Relaxed structures from a DFT study of RhCp adsorbed on Rh(211)

They can include metastable forms and reference structures, such as a clean host or a free molecule. Learned potentials proposed many of the starting structures, and made any amorphous part.

A slab (C5H5Rh73), relaxed in rev-vdW-DF2 with the first 36 atoms held:
83
Lattice="10.4379 0 0 -2.0876 10.227 0 0 0 25" pbc="T T F"
Rh 9.394 0.852 6
Rh 7.307 2.557 6
Rh 5.219 4.261 6
Rh 3.131 5.966 6
Rh 1.044 7.67 6
Rh -1.044 9.375 6
Rh 3.479 0 6.778
Rh 1.392 1.704 6.778
Rh -0.696 3.409 6.778
Rh 7.654 5.114 6.778
Rh 5.567 6.818 6.778
Rh 3.479 8.523 6.778
Rh 5.915 0.852 7.556
Rh 3.827 2.557 7.556
Rh 1.74 4.261 7.556
Rh -0.348 5.966 7.556
Rh 8.002 7.67 7.556
Rh 5.915 9.375 7.556
Rh 0 0 8.334
Rh 8.35 1.704 8.334
Rh 6.263 3.409 8.334
Rh 4.175 5.114 8.334
Rh 2.088 6.818 8.334
Rh 0 8.523 8.334
Rh 2.436 0.852 9.112
Rh 0.348 2.557 9.112
Rh 8.698 4.261 9.112
Rh 6.611 5.966 9.112
Rh 4.523 7.67 9.112
Rh 2.436 9.375 9.112
Rh 6.959 0 9.89
Rh 4.871 1.704 9.89
Rh 2.783 3.409 9.89
Rh 0.696 5.114 9.89
Rh -1.392 6.818 9.89
Rh 6.959 8.523 9.89
Rh -1.062 9.365 10.644
Rh 9.38 0.842 10.655
Rh 7.301 2.55 10.653
Rh 5.212 4.246 10.654
Rh 3.126 5.945 10.651
Rh 1.032 7.654 10.655
Rh 1.372 1.687 11.406
Rh 9.726 3.394 11.4
Rh 7.644 5.092 11.405
Rh 5.554 6.794 11.409
Rh 3.468 8.504 11.397
Rh 1.376 10.21 11.399
Rh 5.91 0.844 12.181
Rh 3.823 2.56 12.184
Rh 1.724 4.27 12.201
Rh -0.349 5.959 12.195
Rh 8.01 7.66 12.188
Rh 5.916 9.371 12.182
Rh 8.351 1.706 13.044
Rh 6.264 3.412 13.043
Rh 4.17 5.113 13.03
Rh 2.107 6.806 12.984
Rh -0.026 8.549 12.991
Rh 8.346 10.219 13.029
Rh 2.428 0.845 13.71
Rh 0.346 2.547 13.692
Rh 8.687 4.247 13.687
Rh 6.616 5.966 13.697
Rh 4.522 7.66 13.715
Rh 2.42 9.355 13.747
Rh 4.834 1.654 14.414
Rh 2.768 3.353 14.417
Rh 6.919 8.492 14.418
Rh 4.835 10.18 14.416
Rh 9.04 6.825 14.51
Rh 0.705 5.064 14.577
Rh 1.082 7.637 15.177
H 9.542 3.915 16.534
C -0.445 4.905 16.458
C -1.232 6.15 16.537
C 0.923 5.208 16.762
H 8.161 6.142 16.862
C -0.301 7.2 16.942
H 1.67 4.482 17.084
C 1.013 6.639 17.072
H -0.619 8.166 17.333
H 1.833 7.078 17.645

A slab (C5H5Rh73), relaxed in rev-vdW-DF2 with the first 36 atoms held:
83
Lattice="10.4379 0 0 -2.0876 10.227 0 0 0 25" pbc="T T F"
Rh 9.394 0.852 6
Rh 7.307 2.557 6
Rh 5.219 4.261 6
Rh 3.131 5.966 6
Rh 1.044 7.67 6
Rh -1.044 9.375 6
Rh 3.479 0 6.778
Rh 1.392 1.704 6.778
Rh -0.696 3.409 6.778
Rh 7.654 5.114 6.778
Rh 5.567 6.818 6.778
Rh 3.479 8.523 6.778
Rh 5.915 0.852 7.556
Rh 3.827 2.557 7.556
Rh 1.74 4.261 7.556
Rh -0.348 5.966 7.556
Rh 8.002 7.67 7.556
Rh 5.915 9.375 7.556
Rh 0 0 8.334
Rh 8.35 1.704 8.334
Rh 6.263 3.409 8.334
Rh 4.175 5.114 8.334
Rh 2.088 6.818 8.334
Rh 0 8.523 8.334
Rh 2.436 0.852 9.112
Rh 0.348 2.557 9.112
Rh 8.698 4.261 9.112
Rh 6.611 5.966 9.112
Rh 4.523 7.67 9.112
Rh 2.436 9.375 9.112
Rh 6.959 0 9.89
Rh 4.871 1.704 9.89
Rh 2.783 3.409 9.89
Rh 0.696 5.114 9.89
Rh -1.392 6.818 9.89
Rh 6.959 8.523 9.89
Rh 9.376 0.844 10.642
Rh 1.039 7.651 10.642
Rh 7.293 2.545 10.656
Rh 5.211 4.252 10.654
Rh 3.122 5.949 10.656
Rh -1.056 9.359 10.659
Rh 1.367 1.673 11.405
Rh 9.721 3.389 11.398
Rh 7.636 5.089 11.398
Rh 5.546 6.795 11.398
Rh 3.464 8.498 11.398
Rh 1.367 10.197 11.405
Rh 5.913 0.848 12.175
Rh 3.819 2.547 12.18
Rh 1.736 4.259 12.176
Rh -0.354 5.974 12.181
Rh 7.997 7.664 12.166
Rh 5.924 9.371 12.18
Rh 8.351 1.694 13.03
Rh 6.263 3.41 13.043
Rh 4.176 5.114 13.043
Rh 2.077 6.816 13.03
Rh 10.432 0.018 13.052
Rh 0.019 8.52 13.053
Rh 2.431 0.845 13.728
Rh 0.332 2.57 13.706
Rh 8.69 4.247 13.697
Rh 6.607 5.961 13.697
Rh 4.511 7.66 13.697
Rh 2.452 9.361 13.706
Rh 4.848 1.667 14.41
Rh 2.751 3.378 14.41
Rh 0.656 5.071 14.417
Rh 9.013 6.781 14.423
Rh 6.928 8.483 14.422
Rh 4.838 10.179 14.416
Rh -1.092 9.319 15.283
H 2.78 1.048 16.68
C 2.05 0.263 16.866
H 0.1 1.39 16.913
C 0.634 0.448 17.009
H 1.234 8.633 16.97
C 0.252 9.096 17.04
C -0.982 8.421 17.303
C 8.4 9.399 17.286
H -1.1 7.359 17.5
H 7.346 9.205 17.465

A slab (C5H5Rh73), relaxed in rev-vdW-DF2 with the first 36 atoms held:
83
Lattice="10.4379 0 0 -2.0876 10.227 0 0 0 25" pbc="T T F"
Rh 9.394 0.852 6
Rh 7.307 2.557 6
Rh 5.219 4.261 6
Rh 3.131 5.966 6
Rh 1.044 7.67 6
Rh -1.044 9.375 6
Rh 3.479 0 6.778
Rh 1.392 1.704 6.778
Rh -0.696 3.409 6.778
Rh 7.654 5.114 6.778
Rh 5.567 6.818 6.778
Rh 3.479 8.523 6.778
Rh 5.915 0.852 7.556
Rh 3.827 2.557 7.556
Rh 1.74 4.261 7.556
Rh -0.348 5.966 7.556
Rh 8.002 7.67 7.556
Rh 5.915 9.375 7.556
Rh 0 0 8.334
Rh 8.35 1.704 8.334
Rh 6.263 3.409 8.334
Rh 4.175 5.114 8.334
Rh 2.088 6.818 8.334
Rh 0 8.523 8.334
Rh 2.436 0.852 9.112
Rh 0.348 2.557 9.112
Rh 8.698 4.261 9.112
Rh 6.611 5.966 9.112
Rh 4.523 7.67 9.112
Rh 2.436 9.375 9.112
Rh 6.959 0 9.89
Rh 4.871 1.704 9.89
Rh 2.783 3.409 9.89
Rh 0.696 5.114 9.89
Rh -1.392 6.818 9.89
Rh 6.959 8.523 9.89
Rh 9.381 0.841 10.653
Rh 7.301 2.55 10.652
Rh 5.211 4.246 10.653
Rh 3.121 5.946 10.654
Rh 1.03 7.653 10.652
Rh -1.061 9.361 10.654
Rh 1.371 1.686 11.405
Rh 9.725 3.394 11.401
Rh 7.644 5.093 11.4
Rh 5.553 6.794 11.405
Rh 3.47 8.507 11.393
Rh 1.378 10.215 11.393
Rh 5.912 0.848 12.178
Rh 3.821 2.56 12.182
Rh 1.722 4.271 12.203
Rh -0.35 5.964 12.203
Rh 8.016 7.655 12.203
Rh 5.919 9.37 12.182
Rh 8.351 1.701 13.041
Rh 6.259 3.409 13.04
Rh 4.164 5.111 13.03
Rh 2.119 6.81 12.992
Rh -0.015 8.552 12.992
Rh 8.349 10.216 13.03
Rh 2.429 0.849 13.711
Rh 0.347 2.545 13.688
Rh 8.677 4.235 13.677
Rh 6.598 5.962 13.688
Rh 4.52 7.663 13.711
Rh 2.426 9.364 13.737
Rh 4.835 1.66 14.414
Rh 2.764 3.355 14.42
Rh 6.91 8.492 14.419
Rh 4.834 10.182 14.414
Rh 0.69 5.06 14.563
Rh 8.991 6.797 14.564
Rh 1.027 7.655 15.13
C -0.407 4.711 16.422
C 8.875 5.631 16.416
H -0.514 3.638 16.579
H 7.852 5.284 16.563
C 0.759 5.473 16.765
C -1.086 6.94 16.759
C 0.367 6.874 16.956
H 1.69 5.055 17.148
H 8.733 7.751 17.143
H 0.89 7.535 17.657

A slab (C5H5Rh73), relaxed in rev-vdW-DF2 with the first 36 atoms held:
83
Lattice="10.4379 0 0 -2.0876 10.227 0 0 0 25" pbc="T T F"
Rh 9.394 0.852 6
Rh 7.307 2.557 6
Rh 5.219 4.261 6
Rh 3.131 5.966 6
Rh 1.044 7.67 6
Rh -1.044 9.375 6
Rh 3.479 0 6.778
Rh 1.392 1.704 6.778
Rh -0.696 3.409 6.778
Rh 7.654 5.114 6.778
Rh 5.567 6.818 6.778
Rh 3.479 8.523 6.778
Rh 5.915 0.852 7.556
Rh 3.827 2.557 7.556
Rh 1.74 4.261 7.556
Rh -0.348 5.966 7.556
Rh 8.002 7.67 7.556
Rh 5.915 9.375 7.556
Rh 0 0 8.334
Rh 8.35 1.704 8.334
Rh 6.263 3.409 8.334
Rh 4.175 5.114 8.334
Rh 2.088 6.818 8.334
Rh 0 8.523 8.334
Rh 2.436 0.852 9.112
Rh 0.348 2.557 9.112
Rh 8.698 4.261 9.112
Rh 6.611 5.966 9.112
Rh 4.523 7.67 9.112
Rh 2.436 9.375 9.112
Rh 6.959 0 9.89
Rh 4.871 1.704 9.89
Rh 2.783 3.409 9.89
Rh 0.696 5.114 9.89
Rh -1.392 6.818 9.89
Rh 6.959 8.523 9.89
Rh 9.377 0.844 10.642
Rh 1.04 7.651 10.642
Rh 7.293 2.545 10.656
Rh 5.211 4.252 10.654
Rh 3.122 5.949 10.656
Rh -1.056 9.359 10.659
Rh 1.367 1.673 11.405
Rh 9.721 3.389 11.398
Rh 7.636 5.089 11.398
Rh 5.546 6.795 11.398
Rh 3.464 8.498 11.398
Rh 1.367 10.197 11.405
Rh 5.913 0.848 12.175
Rh 3.819 2.547 12.18
Rh 1.736 4.259 12.176
Rh -0.354 5.974 12.181
Rh 7.997 7.664 12.166
Rh 5.924 9.371 12.18
Rh 8.351 1.694 13.03
Rh 6.263 3.41 13.043
Rh 4.176 5.114 13.043
Rh 2.077 6.816 13.031
Rh 10.432 0.018 13.052
Rh 0.019 8.52 13.053
Rh 2.431 0.845 13.728
Rh 0.332 2.57 13.706
Rh 8.69 4.247 13.697
Rh 6.607 5.961 13.697
Rh 4.511 7.66 13.697
Rh 2.452 9.361 13.705
Rh 4.848 1.667 14.409
Rh 2.751 3.377 14.41
Rh 0.656 5.071 14.417
Rh 9.013 6.78 14.422
Rh 6.928 8.484 14.422
Rh 4.838 10.179 14.416
Rh -1.091 9.319 15.283
H 2.799 1.03 16.68
C 2.063 0.252 16.866
H 0.122 1.397 16.915
C 0.648 0.449 17.011
H 1.229 8.61 16.968
C 0.252 9.082 17.039
C -0.989 8.419 17.302
C 8.403 9.406 17.287
H -1.117 7.357 17.498
H 7.346 9.222 17.466
